Relaxed surfaces of CuIn6Rh5 (P-3m1)

Miller indices refer to the conventional cell with roughly a = 4.5 Å, c = 11.1 Å. A slab's termination, or an adsorbate's site, needn't be the most stable one. Unless it was free, the lattice is the bulk crystal's, which may come from another functional.

A (11-20) slab (4 Cu, 24 In and 20 Rh atoms), relaxed in RPBE:
48
Lattice="7.9871 0 0 0 11.3575 0 0 0 21.2571" pbc="T T F"
In 2.704 1.008 6.896
In 5.284 10.349 6.896
In 0.036 2.887 7.011
In 5.339 4.718 7.013
In 2.648 6.639 7.013
In 7.951 8.47 7.011
Cu 0 0 7.201
Rh 5.406 1.802 7.313
Rh 2.688 3.795 7.309
Rh 0 5.679 7.323
Rh 5.299 7.563 7.309
Rh 2.581 9.556 7.313
Cu 3.994 0 9.384
In 6.704 0.932 9.486
Rh 1.351 1.88 9.544
In 4.021 2.846 9.459
Rh 6.68 3.765 9.511
In 1.34 4.739 9.494
Rh 3.994 5.679 9.487
In 6.647 6.618 9.494
Rh 1.307 7.593 9.511
In 3.966 8.512 9.459
Rh 6.636 9.477 9.544
In 1.283 10.426 9.486
Rh 5.345 1.88 11.713
Rh 2.686 3.765 11.746
Rh 5.301 7.593 11.746
Rh 2.642 9.477 11.713
In 2.711 0.932 11.771
In 0.028 2.846 11.798
In 5.333 4.739 11.763
Rh 0 5.679 11.77
In 2.654 6.618 11.763
In 7.96 8.512 11.798
In 5.276 10.426 11.771
Cu 0 0 11.873
Rh 1.412 1.802 13.944
Rh 6.681 3.795 13.948
Rh 3.994 5.679 13.934
Rh 1.306 7.563 13.948
Rh 6.575 9.556 13.944
Cu 3.994 0 14.056
In 4.029 2.887 14.246
In 1.346 4.718 14.244
In 6.642 6.639 14.244
In 3.958 8.47 14.246
In 6.697 1.008 14.361
In 1.29 10.349 14.361

A (11-20) slab with H added as an adsorbate (4 Cu, 1 H, 24 In and 20 Rh atoms), relaxed in RPBE with the first 24 atoms held:
49
Lattice="7.9871 0 0 0 11.3575 0 0 0 21.2571" pbc="T T F"
In 2.704 1.008 5.646
In 5.284 10.349 5.646
In 0.036 2.887 5.761
In 5.339 4.718 5.763
In 2.648 6.639 5.763
In 7.951 8.47 5.761
Cu 0 0 5.951
Rh 5.406 1.802 6.063
Rh 2.688 3.795 6.059
Rh 0 5.679 6.073
Rh 5.299 7.563 6.059
Rh 2.581 9.556 6.063
Cu 3.994 0 8.134
In 6.704 0.932 8.236
In 4.021 2.846 8.209
In 1.34 4.739 8.244
Rh 3.994 5.679 8.237
In 6.647 6.618 8.244
In 3.966 8.512 8.209
In 1.283 10.426 8.236
Rh 1.351 1.88 8.294
Rh 6.68 3.765 8.261
Rh 1.307 7.593 8.261
Rh 6.636 9.477 8.294
Rh 5.316 1.879 10.45
In 2.677 0.913 10.526
Rh 2.666 3.756 10.494
In 5.323 4.736 10.501
Rh 0.001 5.68 10.523
In 2.676 6.595 10.525
Rh 5.312 7.585 10.492
In 7.982 8.522 10.543
Rh 2.665 9.464 10.477
In 5.284 10.423 10.508
Cu 7.954 0.023 10.647
In 7.973 2.864 10.562
Rh 1.328 1.811 12.686
Rh 1.351 7.531 12.695
Rh 6.583 9.56 12.685
Rh 6.558 3.85 12.77
Rh 4.07 5.594 12.759
Cu 4.033 11.282 12.797
In 3.95 2.77 12.926
In 6.694 6.711 12.948
In 1.327 4.702 13.013
In 3.979 8.429 13.012
In 6.662 1.011 13.137
In 1.298 10.334 13.085
H 5.329 4.761 13.725

A (11-20) slab with H added as an adsorbate (4 Cu, 1 H, 24 In and 20 Rh atoms), relaxed in RPBE with the first 24 atoms held:
49
Lattice="7.9871 0 0 0 11.3575 0 0 0 21.2571" pbc="T T F"
In 2.704 1.008 5.646
In 5.284 10.349 5.646
In 0.036 2.887 5.761
In 5.339 4.718 5.763
In 2.648 6.639 5.763
In 7.951 8.47 5.761
Cu 0 0 5.951
Rh 5.406 1.802 6.063
Rh 2.688 3.795 6.059
Rh 0 5.679 6.073
Rh 5.299 7.563 6.059
Rh 2.581 9.556 6.063
Cu 3.994 0 8.134
In 6.704 0.932 8.236
In 4.021 2.846 8.209
In 1.34 4.739 8.244
Rh 3.994 5.679 8.237
In 6.647 6.618 8.244
In 3.966 8.512 8.209
In 1.283 10.426 8.236
Rh 1.351 1.88 8.294
Rh 6.68 3.765 8.261
Rh 1.307 7.593 8.261
Rh 6.636 9.477 8.294
In 2.7 0.936 10.494
Rh 5.348 1.858 10.484
In 0.029 2.849 10.542
Rh 2.685 3.761 10.502
In 5.331 4.738 10.51
Rh 7.985 5.675 10.526
In 2.661 6.615 10.511
Rh 5.321 7.62 10.505
Rh 2.636 9.473 10.486
In 5.26 10.428 10.508
In 7.966 8.503 10.555
Cu 7.977 11.347 10.583
Rh 1.413 1.775 12.681
Rh 6.67 3.785 12.695
Rh 3.987 5.655 12.68
Rh 1.311 7.536 12.702
Cu 3.918 0.009 12.757
Rh 6.504 9.551 12.769
In 4.014 2.877 13.002
In 1.34 4.694 13.001
In 6.634 6.619 13.002
In 3.944 8.433 13.019
In 6.709 1.012 13.063
In 1.268 10.329 13.086
H 6.585 10.009 14.302
